Relaxed structures: P42/mnm IrO2(110) on P4132 Ta3Al2C(100)

5 cells of IrO2(110) on 2 of Ta3Al2C(100), with [1-11] along [010]; the film is strained by −0.3% and −0.4% in the plane and +0.3% along its normal. The learned potential PET-MAD placed the film on the substrate, for up to three pairs of terminations. DFT then relaxed up to 6 Å on each side of the interface, with the rest of the substrate held and the rest of the film rigid, and the same atoms of each slab alone.

The interface (28 Al, 14 C, 40 Ir, 80 O and 42 Ta atoms), relaxed in r2SCAN+rVV10:
204
Lattice="7.0432 0 0 0 14.0863 0 0 0 38.4" pbc="T T F"
Ta 1.567 0.336 7.168
C 4.484 4.613 7.182
Ta 1.567 7.379 7.168
C 4.484 11.656 7.182
Al 0.409 2.927 7.269
Al 0.409 9.97 7.269
Ta 6.315 5.473 7.407
Ta 6.315 12.516 7.407
Ta 2.621 4.923 7.981
Ta 2.621 11.966 7.981
Al 4.132 0.522 8.117
Al 4.132 7.565 8.117
Ta 4.949 3.265 8.743
C 0.902 6.148 8.659
Ta 4.949 10.308 8.743
C 0.902 13.192 8.659
Al 2.271 2.259 9.05
Al 2.271 9.302 9.05
Ta 6.703 0.856 9.187
Ta 6.703 7.899 9.187
Ta 0.315 4.433 9.841
Ta 0.315 11.476 9.841
Al 4.767 5.817 10.004
Al 4.767 12.861 10.004
C 6.193 2.637 10.396
Ta 2.091 6.721 10.405
C 6.193 9.68 10.396
Ta 2.091 13.764 10.405
Al 3.019 4.032 10.785
Al 3.019 11.075 10.785
Ta 4.415 1.437 10.975
Ta 4.415 8.48 10.975
Ta 0.874 2.072 11.605
Ta 0.874 9.115 11.605
Al 6.549 6.547 11.773
Al 6.549 13.591 11.773
C 2.641 0.88 12.156
Ta 5.601 3.84 12.156
C 2.641 7.924 12.156
Ta 5.601 10.884 12.156
Al 1.267 4.788 12.543
Al 1.267 11.832 12.543
Ta 3.84 6.163 12.718
Ta 3.84 13.206 12.718
Ta 3.213 2.647 13.355
Ta 3.214 9.679 13.362
Al 5.782 1.26 13.544
Al 5.782 8.306 13.553
Ta 1.471 0.311 13.925
C 4.399 4.424 13.909
Ta 1.469 7.348 13.938
C 4.404 11.453 13.906
Al 0.533 2.996 14.331
Al 0.515 10.057 14.318
Ta 6.163 5.578 14.473
Ta 6.174 12.622 14.478
Ta 2.675 11.994 15.137
Ta 2.71 4.93 15.221
Al 4.005 0.534 15.328
Al 4.024 7.538 15.338
Ta 4.994 3.17 15.593
Ta 4.98 10.232 15.649
C 0.893 13.157 15.635
C 0.908 6.082 15.652
Al 2.319 9.379 16.136
Ta 6.706 0.796 16.226
Ta 6.676 7.783 16.229
Al 2.311 2.353 16.251
Ta 0.273 4.335 16.838
Ta 0.337 11.457 16.913
Al 4.726 12.839 17.077
Al 4.688 5.806 17.264
Ta 2.08 6.895 17.269
C 6.233 9.669 17.268
Ta 2.064 13.898 17.252
C 6.049 2.701 17.391
Ta 4.428 8.657 18.051
Al 2.922 11.172 18.086
Ta 4.636 1.429 18.172
Al 2.375 4.332 18.441
Ta 0.9 9.1 18.536
Ta 0.595 2.048 18.652
Al 6.885 6.131 18.781
Al 6.571 13.31 18.797
O 3.455 2.964 19.14
O 5.022 5.645 19.173
O 0.255 11.498 19.233
O 1.744 0.213 19.255
O 6.034 8.554 19.425
O 2.85 11.941 19.944
O 2.372 5.141 20.12
O 3.691 8.011 20.07
O 4.302 0.695 20.152
Ir 3.234 9.959 20.248
Ir 1.896 7.123 20.256
Ir 4.638 12.784 20.287
Ir 6.071 1.49 20.545
Ir 0.521 4.247 20.469
O 1.435 9.066 20.506
Ir 2.615 1.541 20.568
Ir 4.148 4.314 20.573
O 0.131 6.23 20.598
Ir 5.372 7.141 20.644
Ir 6.661 10.047 20.65
O 4.937 10.873 20.596
Ir 1.198 12.789 20.57
O 0.836 2.324 20.742
O 6.427 13.626 20.68
O 5.809 3.421 20.806
O 1.965 0.098 21.763
O 3.318 2.956 21.764
O 4.679 5.723 21.809
O 6.009 8.592 21.835
O 0.514 11.38 21.782
O 3.259 9.967 22.448
O 4.586 12.815 22.445
O 0.496 4.339 22.515
O 1.954 7.114 22.456
O 6.047 1.521 22.564
Ir 1.883 0.109 23.725
Ir 5.386 0.092 23.719
O 3.661 0.978 23.734
O 1.506 2.053 23.713
Ir 3.294 2.926 23.727
Ir 6.811 2.922 23.731
O 2.921 4.868 23.731
Ir 1.193 5.747 23.707
Ir 4.699 5.735 23.74
O 6.489 6.614 23.727
O 4.318 7.686 23.737
Ir 2.583 8.553 23.691
O 0.845 9.424 23.717
O 5.723 10.511 23.718
Ir 0.474 11.38 23.729
Ir 3.981 11.368 23.682
O 2.254 12.245 23.714
O 0.09 13.322 23.714
O 5.076 3.793 23.759
Ir 6.098 8.56 23.751
O 6.107 1.509 24.937
O 0.472 4.326 24.937
O 1.881 7.143 24.937
O 3.29 9.96 24.937
O 4.698 12.778 24.937
O 1.877 0.103 25.677
O 3.286 2.92 25.677
O 4.695 5.737 25.677
O 6.103 8.555 25.677
O 0.469 11.372 25.677
O 4.317 0.644 26.904
Ir 2.582 1.511 26.9
Ir 6.105 1.513 26.905
O 0.848 2.379 26.912
O 5.726 3.461 26.904
Ir 0.47 4.33 26.905
Ir 3.991 4.328 26.9
O 2.256 5.196 26.912
O 0.091 6.278 26.904
Ir 1.879 7.147 26.905
Ir 5.399 7.145 26.9
O 3.665 8.014 26.912
O 1.5 9.096 26.904
Ir 3.288 9.965 26.905
Ir 6.808 9.963 26.9
O 5.074 10.831 26.912
O 2.909 11.913 26.904
Ir 1.173 12.78 26.9
Ir 4.696 12.782 26.905
O 6.482 13.648 26.912
O 1.881 0.102 28.101
O 3.289 2.919 28.101
O 4.698 5.736 28.101
O 6.107 8.554 28.101
O 0.472 11.371 28.101
O 6.096 1.519 28.852
O 0.462 4.336 28.852
O 1.87 7.154 28.852
O 3.279 9.971 28.852
O 4.688 12.788 28.852
Ir 1.863 0.113 30.02
Ir 3.271 2.93 30.02
Ir 4.68 5.748 30.02
Ir 6.089 8.565 30.02
Ir 0.454 11.382 30.02
Ir 5.385 0.115 30.106
O 3.639 0.986 30.137
Ir 6.794 2.932 30.106
O 5.048 3.803 30.137
Ir 1.159 5.749 30.106
O 6.456 6.62 30.137
Ir 2.568 8.566 30.106
O 0.822 9.438 30.137
Ir 3.977 11.384 30.106
O 2.231 12.255 30.137
O 1.494 2.057 30.152
O 2.903 4.874 30.152
O 4.311 7.692 30.152
O 5.72 10.509 30.152
O 0.085 13.326 30.152
O 6.072 1.531 31.257
O 0.438 4.348 31.257
O 1.846 7.166 31.257
O 3.255 9.983 31.257
O 4.663 12.8 31.257

The strained slab of P42/mnm IrO2(110) alone (40 Ir and 80 O atoms), relaxed in r2SCAN+rVV10:
120
Lattice="7.0432 0 0 0 14.0863 0 0 0 25.6" pbc="T T F"
O 1.906 0.1 6.842
O 3.315 2.917 6.843
O 4.723 5.734 6.842
O 6.132 8.552 6.843
O 0.498 11.369 6.843
O 4.354 0.634 7.995
Ir 2.613 1.507 8.012
O 0.873 2.38 7.995
O 5.763 3.451 7.995
Ir 4.022 4.324 8.012
O 2.281 5.198 7.995
O 0.128 6.268 7.995
Ir 5.431 7.141 8.012
O 3.69 8.015 7.995
O 1.537 9.086 7.995
Ir 6.839 9.959 8.012
O 5.098 10.832 7.995
O 2.945 11.902 7.995
Ir 1.205 12.776 8.012
O 6.507 13.649 7.995
Ir 6.135 1.507 8.094
Ir 0.501 4.324 8.094
Ir 1.909 7.142 8.094
Ir 3.318 9.959 8.094
Ir 4.726 12.776 8.094
O 1.911 0.098 9.248
O 3.32 2.914 9.248
O 4.728 5.732 9.248
O 6.137 8.549 9.248
O 0.502 11.366 9.248
O 6.137 1.505 10.007
O 0.503 4.322 10.007
O 1.911 7.14 10.007
O 3.32 9.957 10.007
O 4.729 12.774 10.007
Ir 1.913 0.097 11.199
Ir 5.434 0.096 11.215
O 3.695 0.969 11.201
O 1.539 2.041 11.201
Ir 3.321 2.914 11.199
Ir 6.843 2.913 11.215
O 5.103 3.786 11.202
O 2.948 4.858 11.201
Ir 1.208 5.73 11.215
Ir 4.73 5.731 11.199
O 6.512 6.604 11.201
O 4.357 7.675 11.201
Ir 2.617 8.548 11.215
Ir 6.139 8.548 11.199
O 0.877 9.421 11.202
O 5.765 10.493 11.201
Ir 0.504 11.366 11.199
Ir 4.025 11.365 11.215
O 2.286 12.238 11.201
O 0.131 13.31 11.201
O 6.141 1.503 12.43
O 0.506 4.32 12.43
O 1.915 7.138 12.43
O 3.324 9.955 12.43
O 4.732 12.772 12.43
O 1.911 0.097 13.17
O 3.32 2.914 13.17
O 4.729 5.732 13.17
O 6.137 8.549 13.17
O 0.503 11.366 13.17
O 4.351 0.638 14.397
Ir 2.616 1.505 14.393
Ir 6.139 1.507 14.398
O 0.882 2.373 14.405
O 5.76 3.456 14.397
Ir 0.504 4.325 14.398
Ir 4.025 4.322 14.393
O 2.291 5.191 14.405
O 0.125 6.273 14.397
Ir 1.913 7.142 14.398
Ir 5.433 7.14 14.393
O 3.699 8.008 14.405
O 1.534 9.09 14.397
Ir 3.322 9.959 14.398
Ir 6.842 9.957 14.393
O 5.108 10.825 14.405
O 2.943 11.908 14.397
Ir 1.207 12.774 14.393
Ir 4.73 12.776 14.398
O 6.516 13.642 14.405
O 1.915 0.096 15.593
O 3.324 2.913 15.593
O 4.732 5.731 15.593
O 6.141 8.548 15.593
O 0.506 11.365 15.593
O 6.13 1.513 16.345
O 0.496 4.331 16.345
O 1.904 7.148 16.345
O 3.313 9.965 16.345
O 4.722 12.783 16.345
Ir 1.897 0.107 17.513
Ir 3.305 2.925 17.513
Ir 4.714 5.742 17.513
Ir 6.123 8.559 17.513
Ir 0.488 11.377 17.513
Ir 5.419 0.109 17.599
O 3.673 0.98 17.63
O 1.528 2.051 17.645
Ir 6.828 2.926 17.599
O 5.082 3.798 17.63
O 2.937 4.869 17.645
Ir 1.193 5.743 17.599
O 6.49 6.615 17.63
O 4.345 7.686 17.645
Ir 2.602 8.561 17.599
O 0.856 9.432 17.63
O 5.754 10.503 17.645
Ir 4.011 11.378 17.599
O 2.264 12.249 17.63
O 0.119 13.321 17.645
O 6.106 1.525 18.75
O 0.471 4.343 18.75
O 1.88 7.16 18.75
O 3.289 9.977 18.75
O 4.697 12.794 18.75

The interface (28 Al, 14 C, 40 Ir, 80 O and 42 Ta atoms), relaxed in r2SCAN+rVV10:
204
Lattice="7.0432 0 0 0 14.0863 0 0 0 38.4" pbc="T T F"
Al 2.221 2.059 6.961
Al 2.221 9.102 6.961
Ta 6.822 0.896 7.239
Ta 6.822 7.939 7.239
Ta 0.291 4.331 7.767
Al 4.817 5.961 7.755
Ta 0.291 11.374 7.767
Al 4.817 13.004 7.755
C 6.137 2.657 8.183
C 6.137 9.7 8.183
Ta 2.03 6.684 8.423
Ta 2.03 13.727 8.423
Al 3.033 4.02 8.55
Al 3.033 11.063 8.55
Ta 4.408 1.501 8.824
Ta 4.408 8.544 8.824
Ta 0.87 2.084 9.523
Ta 0.87 9.127 9.523
Al 6.544 6.517 9.612
Al 6.544 13.56 9.612
C 2.646 0.892 10.034
Ta 5.618 3.837 10.009
C 2.646 7.935 10.034
Ta 5.618 10.88 10.009
Al 1.283 4.765 10.4
Al 1.283 11.808 10.4
Ta 3.844 6.162 10.591
Ta 3.844 13.205 10.591
Ta 3.214 2.639 11.224
Ta 3.214 9.683 11.224
Al 5.777 1.257 11.392
Al 5.777 8.3 11.392
Ta 1.45 0.312 11.803
C 4.408 4.403 11.783
Ta 1.45 7.355 11.803
C 4.408 11.446 11.783
Al 0.495 3.026 12.185
Al 0.495 10.069 12.185
Ta 6.163 5.601 12.349
Ta 6.163 12.644 12.349
Ta 2.641 4.963 12.987
Ta 2.641 12.007 12.987
Al 4.016 0.494 13.162
Al 4.016 7.537 13.162
Ta 4.914 3.214 13.569
C 0.902 6.168 13.577
Ta 4.974 10.237 13.572
C 0.867 13.199 13.571
Al 2.223 2.193 13.917
Al 2.284 9.311 13.984
Ta 6.688 0.872 14.095
Ta 6.741 7.907 14.118
Ta 0.282 4.391 14.719
Ta 0.32 11.432 14.767
Al 4.778 5.806 14.864
Al 4.731 12.794 14.915
C 6.117 2.612 15.287
C 6.163 9.656 15.338
Ta 2.106 6.695 15.376
Ta 2.058 13.707 15.359
Al 2.85 3.93 15.668
Ta 4.324 1.415 15.914
Ta 4.414 8.447 15.932
Al 2.972 11.052 15.87
Ta 0.814 1.97 16.451
Ta 0.946 9.062 16.454
Al 6.603 6.49 16.611
Al 6.426 13.636 16.676
Ta 5.319 3.934 16.76
Ta 5.585 10.975 16.981
C 2.626 0.827 17.176
C 2.745 7.833 17.263
Al 0.987 4.404 17.565
C 3.326 4.707 17.565
Ta 3.814 13.139 17.636
Al 1.139 11.478 17.806
Ta 4.287 6.405 18.199
Ta 2.981 2.733 18.303
Ta 3.306 9.613 18.385
Al 5.989 8.821 18.482
C 6.454 12.538 18.471
Ta 1.196 0.012 18.646
Ta 1.522 6.753 18.599
Al 6.402 2.217 18.721
O 1.958 10.94 19.415
O 4.717 2.489 19.451
O 5.644 5.527 19.491
O 0.341 8.214 19.508
O 3.176 13.771 19.484
O 2.252 2.05 20.283
O 6.985 3.141 20.277
Ir 1.783 4.014 20.409
O 2.896 8.783 20.36
O 1.391 5.974 20.512
Ir 3.225 6.801 20.631
Ir 4.733 9.608 20.605
O 4.374 11.54 20.639
Ir 6.12 12.429 20.607
O 0.888 13.3 20.637
Ir 0.399 1.183 20.676
O 6.48 10.497 20.749
Ir 3.982 1.106 20.792
Ir 5.224 4.021 20.783
Ir 6.64 6.796 20.802
Ir 1.137 9.611 20.791
Ir 2.635 12.348 20.81
O 5.712 0.236 20.899
O 3.492 4.86 20.927
O 4.953 7.68 20.983
O 4.693 2.53 21.983
O 5.99 5.371 21.994
O 0.451 8.167 21.993
O 1.906 10.964 21.998
O 3.22 13.822 21.999
O 1.743 3.983 22.679
O 3.16 6.831 22.731
O 4.583 9.635 22.717
O 6.056 12.415 22.688
O 0.445 1.174 22.752
O 5.008 0.615 23.947
O 2.843 1.699 23.921
Ir 1.107 2.579 23.933
Ir 4.627 2.561 23.933
O 6.408 3.438 23.942
O 4.236 4.507 23.928
Ir 2.5 5.379 23.913
Ir 6.021 5.38 23.94
O 0.764 6.248 23.937
O 5.65 7.332 23.934
Ir 0.397 8.195 23.939
Ir 3.915 8.202 23.933
O 0.026 10.141 23.919
Ir 1.815 11.01 23.941
Ir 5.336 11.018 23.918
O 3.6 11.888 23.947
O 1.441 12.959 23.926
Ir 3.222 13.833 23.941
Ir 6.749 13.835 23.927
O 2.18 9.065 23.953
O 0.402 1.159 25.148
O 1.81 3.976 25.148
O 3.219 6.794 25.148
O 4.628 9.611 25.148
O 6.036 12.428 25.148
O 4.624 2.571 25.888
O 6.033 5.388 25.888
O 0.398 8.205 25.888
O 1.807 11.022 25.888
O 3.215 13.84 25.888
O 5.655 0.294 27.115
Ir 0.4 1.163 27.116
Ir 3.92 1.161 27.111
O 2.186 2.03 27.123
O 0.021 3.112 27.115
Ir 1.808 3.981 27.116
Ir 5.329 3.979 27.111
O 3.595 4.847 27.123
O 1.429 5.929 27.115
Ir 3.217 6.798 27.116
Ir 6.737 6.796 27.111
O 5.003 7.664 27.123
O 2.838 8.746 27.115
Ir 1.103 9.613 27.111
Ir 4.626 9.615 27.116
O 6.412 10.481 27.123
O 4.247 11.564 27.115
Ir 2.511 12.431 27.111
Ir 6.034 12.432 27.116
O 0.777 13.299 27.123
O 4.627 2.57 28.311
O 6.036 5.387 28.311
O 0.402 8.204 28.311
O 1.81 11.021 28.311
O 3.219 13.839 28.311
O 0.391 1.17 29.062
O 1.8 3.987 29.062
O 3.208 6.804 29.062
O 4.617 9.621 29.062
O 6.026 12.439 29.062
Ir 4.609 2.581 30.231
Ir 6.018 5.398 30.231
Ir 0.383 8.216 30.231
Ir 1.792 11.033 30.231
Ir 3.201 13.85 30.231
O 4.977 0.636 30.348
Ir 1.089 2.582 30.317
O 6.386 3.454 30.348
Ir 2.497 5.4 30.317
O 0.751 6.271 30.348
Ir 3.906 8.217 30.317
O 2.16 9.088 30.348
Ir 5.314 11.034 30.317
O 3.568 11.906 30.348
Ir 6.723 13.851 30.317
O 2.832 1.708 30.363
O 4.241 4.525 30.363
O 5.649 7.342 30.363
O 0.015 10.159 30.363
O 1.423 12.977 30.363
O 0.367 1.182 31.468
O 1.775 3.999 31.468
O 3.184 6.816 31.468
O 4.593 9.633 31.468
O 6.001 12.451 31.468

The interface (28 Al, 14 C, 40 Ir, 80 O and 42 Ta atoms), relaxed in r2SCAN+rVV10:
204
Lattice="7.0432 0 0 0 14.0863 0 0 0 38.4" pbc="T T F"
Al 5.847 1.212 7.23
Ta 3.381 2.653 7.206
Al 5.847 8.256 7.23
Ta 3.381 9.696 7.206
C 4.414 4.303 7.64
C 4.414 11.346 7.64
Al 0.64 3.128 7.843
Al 0.64 10.172 7.843
Ta 1.431 0.411 7.863
Ta 1.431 7.454 7.863
Ta 5.993 5.542 8.203
Ta 5.993 12.586 8.203
Ta 2.701 4.992 8.817
Ta 2.701 12.035 8.817
Al 4.004 0.495 8.953
Al 4.004 7.538 8.953
C 0.846 6.098 9.308
C 0.846 13.141 9.308
Ta 4.966 3.182 9.463
Ta 4.966 10.225 9.463
Al 2.246 2.286 9.767
Al 2.246 9.329 9.767
Ta 6.716 0.844 9.979
Ta 6.716 7.887 9.979
Ta 0.313 4.438 10.562
Ta 0.313 11.481 10.562
Al 4.772 5.801 10.749
Al 4.772 12.844 10.749
C 6.206 2.636 11.144
Ta 2.07 6.735 11.135
C 6.206 9.679 11.144
Ta 2.07 13.778 11.135
Al 3.018 4.031 11.528
Al 3.018 11.074 11.528
Ta 4.412 1.446 11.737
Ta 4.412 8.489 11.737
Ta 0.88 2.08 12.344
Ta 0.88 9.123 12.344
Al 6.549 6.549 12.519
Al 6.549 13.592 12.519
C 2.641 0.88 12.905
Ta 5.601 3.84 12.905
C 2.641 7.924 12.905
Ta 5.601 10.884 12.905
Al 1.267 4.788 13.291
Al 1.267 11.832 13.291
Ta 3.84 6.191 13.462
Ta 3.834 13.204 13.478
Ta 3.189 2.656 14.071
Al 5.789 1.261 14.247
Ta 3.213 9.695 14.153
Al 5.793 8.304 14.276
C 4.387 4.432 14.607
Ta 1.446 0.319 14.687
Ta 1.461 7.324 14.696
C 4.401 11.444 14.714
Al 0.474 3.032 15.004
Al 0.546 10.075 15.033
Ta 6.188 5.597 15.216
Ta 6.148 12.685 15.225
Ta 2.656 4.963 15.879
Al 4 0.614 15.984
Al 4.03 7.583 16.042
Ta 2.669 12.073 15.968
Ta 4.966 3.232 16.305
C 0.86 6.103 16.538
Ta 5.018 10.287 16.491
C 0.852 13.221 16.522
Al 2.189 2.319 16.748
Ta 6.778 0.986 16.913
Al 2.219 9.291 16.924
Ta 6.768 7.957 16.975
C 0.165 9.946 17.087
Ta 0.218 4.26 17.555
Al 4.711 12.96 17.618
Al 4.795 5.797 17.78
Ta 0.114 11.799 17.939
Ta 2.102 6.762 18.18
Ta 2.023 13.995 18.187
C 5.304 3.846 18.422
Al 3.2 4.006 18.482
Ta 4.763 1.625 18.636
Ta 4.46 8.453 18.656
Al 2.921 11.118 18.703
O 5.411 10.605 19.013
O 6.521 7.784 19.113
O 2.635 2.278 19.169
O 4.028 13.634 19.189
O 1.051 5.038 19.25
O 6.433 12.856 19.832
Ir 6.758 0.795 20.209
O 2.068 7.273 20.198
O 1.517 14.041 20.2
O 3.478 4.46 20.252
O 0.775 10.115 20.254
Ir 1.181 12.066 20.311
Ir 3.909 6.415 20.372
Ir 2.539 9.23 20.381
Ir 4.695 12.056 20.431
Ir 5.335 3.596 20.487
Ir 0.278 6.424 20.522
Ir 6.112 9.273 20.528
Ir 3.228 0.817 20.632
Ir 1.706 3.591 20.577
O 5.012 1.625 20.707
O 5.63 5.523 20.712
O 4.312 8.351 20.739
O 2.931 11.166 20.748
O 0.019 2.684 20.767
O 1.05 5.041 21.741
O 6.722 7.851 21.741
O 5.412 10.7 21.686
O 3.911 13.402 21.714
O 2.439 2.188 21.767
O 6.689 0.69 22.414
O 3.743 6.32 22.437
O 2.316 9.133 22.436
O 0.994 12.002 22.43
O 5.236 3.555 22.475
O 4.851 8.651 23.648
O 2.051 0.184 23.656
O 4.216 1.262 23.679
Ir 2.423 2.14 23.703
Ir 5.957 2.125 23.657
O 0.64 3.011 23.686
O 2.789 4.088 23.697
Ir 1.002 4.966 23.688
Ir 4.525 4.956 23.672
O 6.26 5.836 23.673
O 1.375 6.909 23.703
Ir 3.113 7.771 23.66
Ir 6.641 7.786 23.684
O 7.018 9.731 23.691
Ir 1.711 10.592 23.657
Ir 5.239 10.601 23.666
O 3.452 11.458 23.655
O 5.623 12.54 23.691
Ir 0.312 13.402 23.657
Ir 3.841 13.4 23.681
O 6.646 0.726 24.888
O 5.238 3.543 24.888
O 3.829 6.361 24.888
O 2.42 9.178 24.888
O 1.012 11.995 24.888
O 2.417 2.132 25.629
O 1.008 4.949 25.629
O 6.643 7.767 25.629
O 5.234 10.584 25.629
O 3.825 13.401 25.629
Ir 3.121 0.724 26.852
Ir 6.644 0.722 26.857
O 4.856 1.591 26.856
O 7.022 2.673 26.864
Ir 1.713 3.541 26.852
Ir 5.236 3.539 26.857
O 3.448 4.408 26.856
O 5.613 5.49 26.864
Ir 0.304 6.359 26.852
Ir 3.827 6.356 26.857
O 2.039 7.225 26.856
O 4.204 8.308 26.864
Ir 2.418 9.174 26.857
Ir 5.938 9.176 26.852
O 0.631 10.043 26.856
O 2.796 11.125 26.864
Ir 1.01 11.991 26.857
Ir 4.53 11.993 26.852
O 6.265 12.86 26.856
O 1.387 13.942 26.864
O 2.42 2.133 28.052
O 1.012 4.95 28.052
O 6.646 7.768 28.052
O 5.237 10.585 28.052
O 3.829 13.402 28.052
O 6.636 0.716 28.803
O 5.227 3.533 28.803
O 3.818 6.35 28.803
O 2.41 9.168 28.803
O 1.001 11.985 28.803
Ir 2.402 2.122 29.972
Ir 0.993 4.939 29.972
Ir 6.628 7.756 29.972
Ir 5.219 10.574 29.972
Ir 3.811 13.391 29.972
O 2.033 0.178 30.103
O 4.178 1.249 30.089
Ir 5.924 2.12 30.057
O 0.625 2.995 30.103
O 2.77 4.066 30.089
Ir 4.516 4.938 30.057
O 6.259 5.812 30.103
O 1.361 6.883 30.089
Ir 3.107 7.755 30.057
O 4.851 8.63 30.103
O 6.996 9.701 30.089
Ir 1.699 10.572 30.057
O 3.442 11.447 30.103
O 5.587 12.518 30.089
Ir 0.29 13.389 30.057
O 6.611 0.704 31.208
O 5.203 3.521 31.208
O 3.794 6.338 31.208
O 2.385 9.156 31.208
O 0.977 11.973 31.208
